Relaxed surfaces of Bi12ZnO20 (I23)

Miller indices refer to the conventional cell with roughly a = 10.1 Å. A slab's termination, or an adsorbate's site, needn't be the most stable one. Unless it was free, the lattice is the bulk crystal's, which may come from another functional.

A (111) slab with N added as an adsorbate (36 Bi, 1 N, 60 O and 3 Zn atoms, net moment 2.6 μB), relaxed in RPBE with the first 57 atoms held:
100
Lattice="14.7163 0 0 7.3582 12.7447 0 0 0 22.5411" pbc="T T F"
O 0 0 6.066
O 11.978 5.019 6.099
O 19.097 7.864 6.099
O 13.074 12.606 6.099
Bi 8.673 1.023 6.21
Bi 3.908 4.722 6.21
Bi 9.494 6.999 6.21
O 5.713 3.259 6.427
O 9.037 3.318 6.427
O 7.325 6.168 6.427
O 14.716 8.496 6.547
O 16.672 5.952 6.68
O 11.535 8.075 6.68
O 15.942 11.462 6.68
Bi 15.636 1.907 6.991
Zn 7.358 4.248 6.974
Bi 8.549 10.995 6.991
Bi 19.963 12.588 6.991
Bi 13.168 6.848 7.056
Bi 16.918 7.98 7.056
Bi 14.063 10.662 7.056
O 10.46 0.925 7.276
O 2.929 3.224 7.276
O 8.685 8.596 7.276
Bi 5.193 1.309 7.484
Bi 10.986 3.843 7.484
Bi 5.895 7.593 7.484
O 2.19 0.351 7.765
O 13.317 1.721 7.765
O 6.567 10.672 7.765
O 7.409 1.166 8.028
O 4.664 5.745 8.028
O 10.001 5.833 8.028
O 7.358 4.248 8.984
O 15.524 2.775 9.247
O 12.717 4.322 9.196
Bi 15.949 5.05 9.167
O 13.038 7.528 9.248
O 16.394 7.528 9.248
O 19.331 8.852 9.196
Bi 11.115 9.152 9.167
O 14.716 10.434 9.248
O 9.357 10.658 9.247
Bi 17.084 11.287 9.167
O 19.268 12.057 9.247
O 12.101 12.315 9.196
O 0 0 9.564
Bi 8.362 2.094 9.816
Bi 4.99 4.457 9.816
Bi 8.722 6.195 9.816
Bi 13.713 2.003 9.943
Zn 14.716 8.496 9.933
Bi 20.841 10.874 9.943
Bi 9.595 12.612 9.943
O 9.166 0.037 10.514
O 2.807 4.788 10.514
O 10.102 7.92 10.514
Bi 18.399 7.847 10.792
Bi 13.354 11.831 10.791
O 6.547 1.731 10.881
O 9.968 4.849 10.897
Bi 12.472 5.671 10.877
O 5.689 6.17 10.867
O 11.968 10.053 11.134
O 14.73 5.558 11.171
O 17.451 9.922 11.163
O 14.591 8.868 11.889
O 9.335 2.329 12.431
O 4.631 3.574 12.441
O 12.204 3.959 12.369
O 5.326 8.467 12.403
O 14.49 1.88 12.534
Bi 2.491 3.013 12.495
Bi 8.634 9.061 12.512
O 9.102 12.019 12.488
O 4.846 0.159 12.605
Bi 10.838 0.831 12.599
O 8.188 6.881 12.581
O 20.459 11.632 12.567
O 12.416 6.94 12.731
Zn 22.043 12.709 12.738
O 7.367 4.241 12.822
Bi 6.194 2.246 12.931
Bi 6.218 6.194 12.948
Bi 16.244 9.655 12.89
Bi 9.566 4.393 12.95
Bi 12.343 9.009 13.033
O 16.924 7.646 13.126
Bi 15.277 6.243 13.183
O 16.441 4.565 13.689
O 10.323 9.083 13.712
Bi 13.365 3.072 13.893
Bi 20.146 9.967 13.892
Bi 10.616 12.471 13.955
O 17.07 12.281 14.077
O 2.807 1.735 14.231
O 11.822 1.725 14.28
O 7.401 9.519 14.276
N 8.768 0.154 14.888
O 15.584 12.111 15.626

A (111) slab with C added as an adsorbate (36 Bi, 1 C, 60 O and 3 Zn atoms, net moment 1.9 μB), relaxed in RPBE with the first 53 atoms held:
100
Lattice="14.7163 0 0 7.3582 12.7447 0 0 0 22.5411" pbc="T T F"
O 11.706 1.537 5.8
O 2.836 1.839 5.8
O 7.533 9.369 5.8
Bi 13.18 2.971 6.124
Bi 20.27 9.929 6.124
Bi 10.699 12.59 6.124
O 16.434 4.816 6.248
O 10.67 8.849 6.248
O 17.045 11.825 6.248
O 13.469 6.932 6.329
O 16.695 8.198 6.329
O 13.985 10.359 6.329
Bi 15.421 6.531 7.094
Bi 12.662 8.869 7.094
Bi 16.066 10.089 7.094
Bi 6.188 2.303 7.214
Bi 9.628 4.207 7.214
Bi 6.259 6.234 7.214
Zn 0 0 7.282
Bi 10.743 0.513 7.47
O 14.448 1.896 7.487
Bi 2.431 3.184 7.47
O 7.358 4.248 7.479
Bi 8.9 9.047 7.47
O 20.567 11.564 7.487
O 9.134 12.029 7.487
O 4.736 0.334 7.642
O 12.059 3.935 7.642
O 5.279 8.476 7.642
O 9.265 2.166 7.657
O 4.602 3.638 7.657
O 8.208 6.94 7.657
O 14.716 8.496 8.212
O 14.716 5.317 8.984
O 11.963 10.086 8.984
O 17.47 10.086 8.984
Bi 12.48 5.63 9.235
Bi 18.317 7.993 9.235
Bi 13.352 11.867 9.235
O 6.551 1.694 9.266
O 9.974 4.826 9.266
O 5.55 6.224 9.266
O 9.166 0.037 9.527
O 2.807 4.788 9.527
O 10.102 7.92 9.527
Bi 13.713 2.003 10.098
Zn 14.716 8.496 10.108
Bi 20.841 10.874 10.098
Bi 9.595 12.612 10.098
Bi 8.362 2.094 10.225
Bi 4.99 4.457 10.225
Bi 8.722 6.195 10.225
O 0 0 10.477
Bi 17.148 11.236 10.744
O 12.754 4.235 10.777
Bi 15.936 5.143 10.808
O 19.375 8.937 10.787
Bi 11.192 9.117 10.787
O 19.262 12.087 10.815
O 12.063 12.331 10.84
O 15.558 2.743 10.879
O 16.38 7.644 10.944
O 9.301 10.686 10.941
O 7.344 4.21 10.954
O 13.088 7.483 10.99
O 14.579 10.404 10.962
O 7.496 1.007 11.98
O 4.71 5.765 12.037
O 10.042 5.871 12.021
O 13.017 1.76 12.23
O 2.478 0.577 12.261
Bi 11.186 3.878 12.396
O 6.567 10.72 12.351
Bi 5.209 1.105 12.462
Bi 5.982 7.588 12.557
O 2.862 3.617 12.855
Bi 13.521 10.341 12.893
Bi 1.243 2.143 12.985
Zn 7.429 4.278 12.959
Bi 16.973 8.336 12.992
O 8.61 8.66 13.087
Bi 8.611 10.911 13.088
Bi 13.246 6.847 13.189
Bi 20.212 12.591 13.167
O 9.136 3.203 13.552
O 7.372 6.121 13.599
O 16.598 6.36 13.642
O 11.609 8.055 13.591
O 12.227 5.012 13.784
O 14.995 9.126 13.805
O 13.32 12.366 13.8
O 6.355 2.74 13.938
Bi 3.715 5.292 13.948
Bi 9.507 6.955 13.905
O 0.06 0.039 13.956
O 4.429 7.669 13.974
Bi 8.028 1.505 14.091
O 17.044 11.214 16.143
C 16.555 10.409 16.849
O 16.075 9.615 17.565

A (111) slab with C added as an adsorbate (36 Bi, 1 C, 60 O and 3 Zn atoms, net moment 1.7 μB), relaxed in RPBE with the first 57 atoms held:
100
Lattice="14.7163 0 0 7.3582 12.7447 0 0 0 22.5411" pbc="T T F"
O 0 0 6.066
O 11.978 5.019 6.099
O 19.097 7.864 6.099
O 13.074 12.606 6.099
Bi 8.673 1.023 6.21
Bi 3.908 4.722 6.21
Bi 9.494 6.999 6.21
O 5.713 3.259 6.427
O 9.037 3.318 6.427
O 7.325 6.168 6.427
O 14.716 8.496 6.547
O 16.672 5.952 6.68
O 11.535 8.075 6.68
O 15.942 11.462 6.68
Bi 15.636 1.907 6.991
Zn 7.358 4.248 6.974
Bi 8.549 10.995 6.991
Bi 19.963 12.588 6.991
Bi 13.168 6.848 7.056
Bi 16.918 7.98 7.056
Bi 14.063 10.662 7.056
O 10.46 0.925 7.276
O 2.929 3.224 7.276
O 8.685 8.596 7.276
Bi 5.193 1.309 7.484
Bi 10.986 3.843 7.484
Bi 5.895 7.593 7.484
O 2.19 0.351 7.765
O 13.317 1.721 7.765
O 6.567 10.672 7.765
O 7.409 1.166 8.028
O 4.664 5.745 8.028
O 10.001 5.833 8.028
O 7.358 4.248 8.984
O 15.524 2.775 9.247
O 12.717 4.322 9.196
Bi 15.949 5.05 9.167
O 13.038 7.528 9.248
O 16.394 7.528 9.248
O 19.331 8.852 9.196
Bi 11.115 9.152 9.167
O 14.716 10.434 9.248
O 9.357 10.658 9.247
Bi 17.084 11.287 9.167
O 19.268 12.057 9.247
O 12.101 12.315 9.196
O 0 0 9.564
Bi 8.362 2.094 9.816
Bi 4.99 4.457 9.816
Bi 8.722 6.195 9.816
Bi 13.713 2.003 9.943
Zn 14.716 8.496 9.933
Bi 20.841 10.874 9.943
Bi 9.595 12.612 9.943
O 9.166 0.037 10.514
O 2.807 4.788 10.514
O 10.102 7.92 10.514
Bi 13.376 11.605 10.678
O 9.89 4.677 10.809
Bi 12.555 5.661 10.8
O 5.658 6.223 10.843
Bi 18.399 8 10.841
O 6.597 1.822 11.002
O 14.737 5.418 11.076
O 17.421 10.036 11.062
O 11.93 10.115 11.065
O 14.409 8.4 11.902
O 8.382 6.798 12.225
O 5.394 8.555 12.309
O 14.787 2.064 12.418
Bi 2.516 3.146 12.365
O 4.694 3.736 12.432
O 12.179 3.928 12.379
Bi 11.019 0.726 12.505
Bi 9.397 8.654 12.614
O 6.627 11.385 12.568
O 9.486 2.195 12.855
Bi 9.776 4.323 12.919
Bi 6.374 6.49 12.901
Bi 15.783 6.566 12.853
Bi 16.352 10.406 12.935
Bi 6.325 2.539 13.001
O 7.482 4.301 12.959
Zn 14.309 0.342 13.421
O 11.088 7.63 13.454
Bi 13.049 8.463 13.591
O 16.363 4.49 13.686
O 16.967 8.619 13.723
O 17.818 11.811 13.68
Bi 13.605 3.256 13.77
Bi 5.905 9.899 13.903
O 12.553 1.366 14.007
O 3.304 1.536 14.003
O 13.978 6.62 14.037
O 7.598 8.66 14.102
O 0.669 0.211 15.099
Bi 2.473 0.825 15.683
O 15.792 9.484 16.795
C 16.829 8.938 16.888
O 17.862 8.398 17.026

A (111) slab with C added as an adsorbate (36 Bi, 1 C, 60 O and 3 Zn atoms, net moment 1.6 μB), relaxed in RPBE with the first 57 atoms held:
100
Lattice="14.7163 0 0 7.3582 12.7447 0 0 0 22.5411" pbc="T T F"
O 0 0 6.066
O 11.978 5.019 6.099
O 19.097 7.864 6.099
O 13.074 12.606 6.099
Bi 8.673 1.023 6.21
Bi 3.908 4.722 6.21
Bi 9.494 6.999 6.21
O 5.713 3.259 6.427
O 9.037 3.318 6.427
O 7.325 6.168 6.427
O 14.716 8.496 6.547
O 16.672 5.952 6.68
O 11.535 8.075 6.68
O 15.942 11.462 6.68
Bi 15.636 1.907 6.991
Zn 7.358 4.248 6.974
Bi 8.549 10.995 6.991
Bi 19.963 12.588 6.991
Bi 13.168 6.848 7.056
Bi 16.918 7.98 7.056
Bi 14.063 10.662 7.056
O 10.46 0.925 7.276
O 2.929 3.224 7.276
O 8.685 8.596 7.276
Bi 5.193 1.309 7.484
Bi 10.986 3.843 7.484
Bi 5.895 7.593 7.484
O 2.19 0.351 7.765
O 13.317 1.721 7.765
O 6.567 10.672 7.765
O 7.409 1.166 8.028
O 4.664 5.745 8.028
O 10.001 5.833 8.028
O 7.358 4.248 8.984
O 15.524 2.775 9.247
O 12.717 4.322 9.196
Bi 15.949 5.05 9.167
O 13.038 7.528 9.248
O 16.394 7.528 9.248
O 19.331 8.852 9.196
Bi 11.115 9.152 9.167
O 14.716 10.434 9.248
O 9.357 10.658 9.247
Bi 17.084 11.287 9.167
O 19.268 12.057 9.247
O 12.101 12.315 9.196
O 0 0 9.564
Bi 8.362 2.094 9.816
Bi 4.99 4.457 9.816
Bi 8.722 6.195 9.816
Bi 13.713 2.003 9.943
Zn 14.716 8.496 9.933
Bi 20.841 10.874 9.943
Bi 9.595 12.612 9.943
O 9.166 0.037 10.514
O 2.807 4.788 10.514
O 10.102 7.92 10.514
Bi 12.586 5.745 10.712
Bi 18.283 7.998 10.807
O 9.854 4.717 10.898
O 5.574 6.128 10.985
Bi 13.18 11.977 10.969
O 6.702 1.858 11.14
O 14.702 5.536 11.078
O 17.364 10.011 11.077
O 11.935 10.053 11.148
O 14.382 8.496 11.868
O 4.348 0.39 12.146
O 8.18 6.962 12.417
O 5.234 8.56 12.432
Bi 8.795 9.132 12.51
O 20.444 11.709 12.614
O 14.525 1.96 12.723
O 9.007 11.87 12.655
Bi 11.212 0.382 12.805
Bi 16.48 3.059 12.849
O 11.994 3.968 12.779
Zn 14.704 0.014 12.917
O 9.245 2.361 12.933
Bi 16.134 10.361 12.893
Bi 9.827 4.48 12.997
Bi 6.251 6.416 12.995
Bi 12.515 9.058 13.022
O 7.159 4.303 13.126
Bi 7.124 2.233 13.201
Bi 15.19 6.832 13.161
O 16.652 8.489 13.67
O 10.538 8.848 13.72
O 13.24 10.763 13.772
O 17.741 11.511 13.856
Bi 10.686 12.522 13.863
O 13.189 7.28 13.951
Bi 20.137 9.969 13.996
O 15.379 4.317 14.065
O 7.442 9.418 14.191
O 2.507 1.693 14.3
Bi 13.262 3.114 14.278
O 12.201 1.234 14.448
O 3.948 4.907 16.294
C 3.253 4.67 17.168

A (111) slab with C added as an adsorbate (36 Bi, 1 C, 60 O and 3 Zn atoms, net moment 1.7 μB), relaxed in RPBE with the first 57 atoms held:
100
Lattice="14.7163 0 0 7.3582 12.7447 0 0 0 22.5411" pbc="T T F"
O 0 0 6.066
O 11.978 5.019 6.099
O 19.097 7.864 6.099
O 13.074 12.606 6.099
Bi 8.673 1.023 6.21
Bi 3.908 4.722 6.21
Bi 9.494 6.999 6.21
O 5.713 3.259 6.427
O 9.037 3.318 6.427
O 7.325 6.168 6.427
O 14.716 8.496 6.547
O 16.672 5.952 6.68
O 11.535 8.075 6.68
O 15.942 11.462 6.68
Bi 15.636 1.907 6.991
Zn 7.358 4.248 6.974
Bi 8.549 10.995 6.991
Bi 19.963 12.588 6.991
Bi 13.168 6.848 7.056
Bi 16.918 7.98 7.056
Bi 14.063 10.662 7.056
O 10.46 0.925 7.276
O 2.929 3.224 7.276
O 8.685 8.596 7.276
Bi 5.193 1.309 7.484
Bi 10.986 3.843 7.484
Bi 5.895 7.593 7.484
O 2.19 0.351 7.765
O 13.317 1.721 7.765
O 6.567 10.672 7.765
O 7.409 1.166 8.028
O 4.664 5.745 8.028
O 10.001 5.833 8.028
O 7.358 4.248 8.984
O 15.524 2.775 9.247
O 12.717 4.322 9.196
Bi 15.949 5.05 9.167
O 13.038 7.528 9.248
O 16.394 7.528 9.248
O 19.331 8.852 9.196
Bi 11.115 9.152 9.167
O 14.716 10.434 9.248
O 9.357 10.658 9.247
Bi 17.084 11.287 9.167
O 19.268 12.057 9.247
O 12.101 12.315 9.196
O 0 0 9.564
Bi 8.362 2.094 9.816
Bi 4.99 4.457 9.816
Bi 8.722 6.195 9.816
Bi 13.713 2.003 9.943
Zn 14.716 8.496 9.933
Bi 20.841 10.874 9.943
Bi 9.595 12.612 9.943
O 9.166 0.037 10.514
O 2.807 4.788 10.514
O 10.102 7.92 10.514
O 9.943 4.765 10.844
Bi 12.419 5.624 10.814
O 5.61 6.226 10.839
Bi 18.408 7.964 10.843
Bi 13.325 11.837 10.808
O 6.526 1.779 10.871
O 17.418 10.025 11.097
O 14.731 5.559 11.216
O 12.058 10.013 11.23
O 14.532 8.523 11.864
O 8.196 6.938 12.344
O 4.602 3.696 12.41
O 12.1 3.941 12.42
O 5.3 8.54 12.395
O 14.55 2.006 12.523
O 9.319 2.144 12.55
Bi 8.946 8.969 12.519
O 20.65 11.636 12.511
Bi 10.959 0.608 12.579
Bi 2.422 3.426 12.599
O 9.2 12.16 12.575
Zn 14.767 0.095 12.729
O 4.888 0.236 12.651
O 7.379 4.28 12.717
Bi 16.212 10.314 12.829
Bi 6.192 2.345 12.909
Bi 9.642 4.202 12.912
Bi 6.277 6.252 12.887
Bi 15.32 6.784 12.939
Bi 12.615 9.033 13.241
O 16.743 8.297 13.547
O 10.673 8.359 13.619
O 17.578 11.712 13.728
O 16.434 5.2 13.758
Bi 13.303 3.069 13.917
O 13.483 7.012 13.88
Bi 20.328 10.009 13.903
Bi 3.289 0.002 14.02
O 2.842 2.02 14.24
O 7.573 9.357 14.197
O 11.929 1.547 14.279
C 8.391 0.643 16.589
O 9.25 0.492 17.321

A (111) slab (48 Bi, 80 O and 4 Zn atoms, net moment 5.5 μB), relaxed in r2SCAN with the first 52 atoms held:
132
Lattice="14.2692 0 0 7.1346 12.3575 0 0 0 25.9731" pbc="T T F"
Bi 15.277 6.173 10.816
Bi 11.977 8.398 10.816
Bi 15.554 10.144 10.816
Zn 0 0 10.926
Bi 5.946 2.269 10.957
Bi 9.331 4.015 10.957
Bi 6.127 6.073 10.957
O 15.956 4.116 11.517
O 9.856 8.839 11.517
O 16.996 11.76 11.517
O 13.442 5.813 11.697
O 16.783 8.734 11.697
O 12.583 10.168 11.697
Bi 12.984 3.278 11.788
Bi 19.208 9.606 11.788
Bi 10.616 11.831 11.788
O 2.668 1.541 12.015
O 11.601 1.541 12.015
O 7.135 9.276 12.015
O 0 0 12.918
O 5.241 0.123 13.078
Bi 8.323 0.786 13.055
O 11.543 4.477 13.078
Bi 3.654 4.757 13.055
Bi 9.427 6.815 13.055
O 4.62 7.758 13.078
O 5.508 3.18 13.175
O 8.761 3.18 13.175
O 7.135 5.997 13.175
O 16.163 6.189 13.237
O 11.548 7.623 13.237
O 15.097 10.903 13.237
O 14.269 8.238 13.483
Bi 11.977 0.16 13.729
Bi 1.285 1.906 13.729
Bi 8.142 10.292 13.729
Zn 7.135 4.119 13.839
Bi 13.081 6.389 13.87
Bi 16.465 8.134 13.87
Bi 13.261 10.192 13.87
O 9.856 0.6 14.43
O 2.727 3.522 14.43
O 8.821 8.235 14.43
O 2.514 0.496 14.61
O 12.583 1.929 14.61
O 6.307 9.932 14.61
Bi 4.939 1.368 14.701
Bi 10.616 3.593 14.701
Bi 5.85 7.397 14.701
O 7.135 1.038 14.928
O 4.466 5.66 14.928
O 9.803 5.66 14.928
O 12.8 4.148 7.143
O 18.598 8.931 7.13
O 11.488 11.436 7.116
Bi 10.923 9.109 7.219
Bi 16.548 10.753 7.241
Bi 15.25 4.864 7.254
O 15.233 2.719 7.542
O 9.055 10.113 7.588
O 18.49 11.809 7.632
O 7.152 12.332 7.578
O 15.93 7.223 7.725
O 12.692 7.261 7.675
O 14.343 10.055 7.659
Bi 13.395 1.941 8.054
Bi 8.413 2.136 8.093
Bi 4.748 4.042 8.118
Bi 8.314 6.271 8.117
Bi 20.085 10.597 8.07
Bi 9.308 12.11 8.071
Zn 14.299 8.217 8.224
O 8.704 0.06 8.386
O 2.736 4.641 8.487
O 9.888 7.596 8.469
O 6.425 2.187 8.646
Bi 12.149 5.36 8.638
Bi 17.849 7.817 8.635
Bi 12.923 11.504 8.612
O 9.367 4.578 8.656
O 5.588 5.842 8.679
O 14.273 5.123 9.135
O 11.658 9.762 9.112
O 16.936 9.771 9.102
O 4.346 0.39 10.131
Bi 10.89 0.548 10.143
O 14.172 1.827 10.132
O 9.014 2.103 10.138
Bi 2.202 2.659 10.136
O 11.771 3.654 10.102
O 5.226 8.388 10.091
Bi 8.351 9.149 10.141
O 8.746 11.493 10.133
O 4.438 3.517 10.177
O 7.944 6.765 10.159
O 14.276 8.228 10.197
O 19.839 11.378 10.167
O 7.139 4.142 10.725
O 7.231 4.166 15.821
Bi 15.708 4.728 15.863
O 18.714 8.619 16.003
O 11.786 11.835 15.953
O 15.087 2.635 16.202
O 12.368 4.231 16.199
Bi 10.85 8.958 16.219
O 14.245 10.06 16.23
Bi 16.67 10.876 16.202
O 18.767 11.811 16.186
O 12.692 7.196 16.269
O 15.966 7.347 16.269
O 9.017 10.315 16.252
O 0.035 0.006 16.373
Zn 14.279 8.179 16.548
Bi 13.167 1.964 16.647
Bi 8.472 5.939 16.595
Bi 7.983 1.874 16.705
Bi 4.976 4.509 16.718
Bi 20.254 10.454 16.656
Bi 9.361 12.303 16.662
O 2.841 4.791 17.301
O 5.528 6.327 17.409
O 10.182 7.342 17.374
O 15.581 12.229 17.374
O 6.127 1.409 17.526
O 9.825 4.648 17.498
Bi 13.155 11.445 17.485
Bi 11.708 5.707 17.634
Bi 17.659 7.719 17.598
O 17.124 9.752 17.919
O 11.76 9.88 17.972
O 14.409 8.313 19.13
O 13.703 7.652 19.856

A (100) slab (36 Bi, 60 O and 3 Zn atoms, net moment 1 μB), relaxed in r2SCAN with the first 43 atoms held:
99
Lattice="10.0899 0 0 0 10.0899 0 0 0 29.5948" pbc="T T F"
O 3.895 3.895 12.275
O 6.195 6.195 12.275
O 7.558 0.147 12.468
O 2.532 9.943 12.468
Bi 8.219 4.977 12.874
Bi 1.871 5.113 12.874
Bi 0.068 1.749 12.996
O 6.932 3.158 13.012
O 3.158 6.932 13.012
Bi 10.022 8.341 12.996
O 9.943 3.702 13.638
O 0.147 6.388 13.638
O 4.898 1.343 13.657
O 5.192 8.747 13.657
O 1.887 1.887 14.283
Bi 5.113 3.296 14.299
Bi 4.977 6.794 14.299
O 8.203 8.203 14.283
Bi 3.174 0.068 14.421
Bi 6.916 10.022 14.421
O 2.513 4.898 14.827
O 7.577 5.192 14.827
O 8.94 1.15 15.02
O 1.15 8.94 15.02
O 6.388 2.532 16.023
O 3.702 7.558 16.023
Bi 1.749 3.174 16.102
Bi 8.341 6.916 16.102
Zn 0 0 16.17
Bi 8.341 3.174 16.238
Bi 1.749 6.916 16.238
O 3.702 2.532 16.317
O 6.388 7.558 16.317
O 1.15 1.15 17.32
O 8.94 8.94 17.32
O 7.577 4.898 17.513
O 2.513 5.192 17.513
Bi 6.916 0.068 17.919
Bi 3.174 10.022 17.919
Bi 4.977 3.296 18.041
Bi 5.113 6.794 18.041
O 8.203 1.887 18.057
O 1.887 8.203 18.057
O 6.14 5.397 7.113
O 3.309 5.104 7.547
O 4.713 8.416 7.682
Bi 6.953 0.035 7.769
Bi 4.798 3.121 7.815
Bi 2.99 9.733 7.762
O 4.981 0.949 7.927
O 7.846 1.932 8.083
O 0.307 3.462 8.15
Bi 4.745 6.472 8.233
O 2.033 7.84 8.262
O 9.437 9.414 8.323
Bi 7.672 4.954 8.599
O 9.768 6.063 8.728
O 3.114 2.857 9.062
Bi 1.732 4.637 9.098
Bi 9.719 1.731 9.16
O 6.691 6.787 9.275
Bi 0.225 7.906 9.299
O 5.837 3.969 9.575
O 2.65 0.003 9.765
O 6.898 9.938 9.81
O 3.956 6.212 10.093
O 8.63 2.536 10.863
O 8.868 7.777 11.007
Bi 3.224 1.83 11.058
O 1.355 7.612 11.05
Bi 6.814 8.143 11.1
O 1.311 2.554 11.2
Zn 5.063 4.995 11.209
Bi 6.727 1.778 11.271
Bi 3.342 8.294 11.271
O 10.024 6.353 18.622
O 0.083 3.717 18.683
O 5.398 1.425 18.969
O 4.609 8.615 18.992
O 3.095 3.043 19.193
Bi 9.972 1.779 19.41
Bi 1.794 5.034 19.468
Bi 8.406 5.117 19.463
O 6.795 6.934 19.467
Bi 0.12 8.276 19.477
O 7.502 10.023 19.909
O 2.658 0.132 19.977
O 3.954 6.096 20.097
O 5.844 3.674 20.289
O 8.481 2.611 20.734
O 1.647 7.43 20.736
Bi 6.649 1.761 20.927
Bi 3.583 8.024 20.939
Bi 3.092 1.946 20.966
O 8.974 7.119 21.035
O 1.148 2.42 21.137
Zn 5.476 5.283 21.077
Bi 7.156 8.008 21.341
O 5.838 6.63 22.247
